Relaxed structures from a DFT study of the aqueous cleavage of the Si-O bond of Si(OSiH3)F2-OSiH3 (a cluster model of SiO2) by HO2⁻ (keeping its O-O bond); 3 further explicit waters

They can include metastable forms and fragments. Learned potentials proposed many of the starting structures.

The reactants' complex (2 F, 13 H, 7 O and 3 Si atoms, charge -1, singlet), relaxed in B3LYP-D4 in a continuum of water:
25
pbc="F F F"
F 1.121 -1.83 0.361
Si 2.091 -0.573 0.156
F 3.464 -1.265 -0.292
O 2.383 0.174 1.533
Si 1.828 1.001 2.861
O 1.612 0.329 -1.071
Si 0.877 1.755 -1.513
O -1.828 -1.083 -0.676
O -1.783 -2.361 0.037
O -4.383 -0.467 -0.746
O -0.483 -1.554 -2.884
O -0.552 0.461 1.005
H 3.031 1.299 3.672
H 1.184 2.266 2.451
H 0.904 0.152 3.641
H 1.581 2.216 -2.731
H 1.032 2.754 -0.434
H -0.547 1.52 -1.821
H -0.84 -2.437 0.265
H -4.61 -0.179 0.15
H -3.404 -0.706 -0.701
H -0.992 -1.359 -2.034
H 0.435 -1.326 -2.679
H -1.025 1.299 1.098
H -1.096 -0.087 0.352

The products' complex (2 F, 13 H, 7 O and 3 Si atoms, charge -1, singlet), relaxed in B3LYP-D4 in a continuum of water:
25
pbc="F F F"
F 2.103 2.307 -0.133
Si 1.492 0.725 -0.083
F 3.012 0.133 0.086
O 0.678 1.007 1.344
Si 0.489 2.292 2.36
O -1.818 -0.966 -0.24
Si -2.618 0.331 0.404
O 1.057 -1.639 1.23
O 0.831 -0.985 -0.041
O 0.837 0.902 -1.583
O 1.236 -2.794 -2.057
O -0.733 -0.991 -2.9
H 1.795 2.752 2.891
H -0.188 3.417 1.672
H -0.356 1.83 3.486
H -2.125 1.613 -0.159
H -4.045 0.153 0.049
H -2.48 0.38 1.882
H -0.826 -1.001 -0.127
H 0.313 0.184 -2.009
H 0.713 -0.968 1.855
H 1.176 -2.214 -1.26
H 0.932 -3.665 -1.758
H -1.356 -1.055 -2.149
H -0.12 -1.746 -2.759

An intermediate (2 F, 13 H, 7 O and 3 Si atoms, charge -1, singlet), relaxed in B3LYP-D4 in a continuum of water:
25
pbc="F F F"
F 1.767 1.082 -0.023
Si 0.549 0.267 0.787
F -0.687 -0.664 1.568
O 0.952 0.99 2.227
Si 0.385 0.88 3.769
O -0.612 0.984 -0.19
Si -2.266 0.883 -0.174
O 1.155 -1.289 0.373
O 2.385 -1.406 -0.372
O 0.291 1.413 -2.794
O -0.58 -2.71 -1.311
O 1.264 -1.194 -2.816
H 0.547 -0.49 4.314
H 1.189 1.818 4.59
H -1.042 1.276 3.853
H -2.743 1.812 -1.226
H -2.731 -0.486 -0.501
H -2.821 1.305 1.133
H 2.068 -1.296 -1.315
H 1.008 2.061 -2.863
H 0.053 1.397 -1.84
H -1.481 -2.365 -1.217
H -0.072 -2.283 -0.587
H 0.494 -1.721 -2.511
H 0.93 -0.267 -2.874

An intermediate (2 F, 13 H, 7 O and 3 Si atoms, charge -1, singlet), relaxed in B3LYP-D4 in a continuum of water:
25
pbc="F F F"
F -0.194 0.977 0.253
Si -0.626 -0.526 1.078
F -1.003 -1.99 1.88
O -0.692 0.3 2.522
Si -0.374 1.848 2.977
O 0.861 -1.141 0.59
Si 1.639 -2.54 1.01
O -1.561 2.333 -1.577
O -2.202 1.119 -2.018
O -1.962 -0.709 0.114
O 1.795 -0.06 -1.808
O -0.31 0.055 -3.532
H 1.03 2.228 2.684
H -0.585 1.916 4.445
H -1.289 2.817 2.324
H 0.919 -3.74 0.523
H 1.831 -2.631 2.476
H 2.966 -2.482 0.351
H -1.521 0.729 -2.648
H -2.078 -0.045 -0.598
H -1.003 1.999 -0.833
H 1.461 -0.378 -0.938
H 2.456 -0.716 -2.076
H 0.481 0.005 -2.934
H -0.038 0.629 -4.264

An intermediate (2 F, 13 H, 7 O and 3 Si atoms, charge -1, singlet), relaxed in B3LYP-D4 in a continuum of water:
25
pbc="F F F"
F 1.486 -1.4 1.258
Si 0.3 -0.829 0.178
F -0.559 -2.289 0.284
O -0.572 -0.038 1.418
Si -1.931 -0.355 2.253
O 1.253 -1.337 -1.183
Si 2.581 -2.282 -1.311
O -0.748 -0.363 -2.373
O -0.905 -0.098 -0.952
O 0.117 3.101 0.59
O 1.358 0.833 0.1
O -2.168 2.207 -0.539
H -1.755 -1.497 3.192
H -2.271 0.848 3.057
H -3.088 -0.665 1.373
H 2.835 -2.501 -2.758
H 3.782 -1.633 -0.722
H 2.395 -3.606 -0.663
H -1.727 1.337 -0.748
H -2.373 2.606 -1.397
H 0.874 1.692 0.315
H 0.127 -0.823 -2.367
H 1.794 0.96 -0.757
H -0.026 3.237 1.539
H -0.78 2.894 0.215

An intermediate (2 F, 13 H, 7 O and 3 Si atoms, charge -1, singlet), relaxed in B3LYP-D4 in a continuum of water:
25
pbc="F F F"
F 1.784 0.48 0.063
Si 0.45 0.699 -0.945
F 1.269 1.687 -2.042
O -0.105 2.065 -0.02
Si 0.281 2.678 1.439
O -0.543 -0.43 0.383
Si -2.193 -0.714 0.281
O -1.761 1.972 -1.943
O -1.101 0.685 -1.839
O 2.036 -2.841 -0.568
O 0.852 -0.777 -1.77
O 0.84 -2.141 1.738
H -0.685 3.765 1.747
H 0.198 1.663 2.521
H 1.65 3.259 1.458
H -2.935 0.561 0.287
H -2.551 -1.557 -0.879
H -2.517 -1.468 1.519
H 1.488 -1.734 2.334
H 1.366 -2.494 0.97
H 1.688 -3.663 -0.945
H -1.411 2.416 -1.132
H 0.017 -1.057 0.958
H 0.3 -0.951 -2.544
H 1.583 -2.105 -1.071
